Relaxed crystal structures

Ce2Ac2O7 (Fd-3m), relaxed in r2SCAN:
{"group": "Fd-3m", "origin": 2, "cell": {"a": 11.395}, "sites": [["Ac", "16c", 0, 0, 0], ["Ce", "16d", 0.5, 0.5, 0.5], ["O", "8a", 0.125, 0.125, 0.125], ["O", "48f", 0.4107, 0.125, 0.125]]}
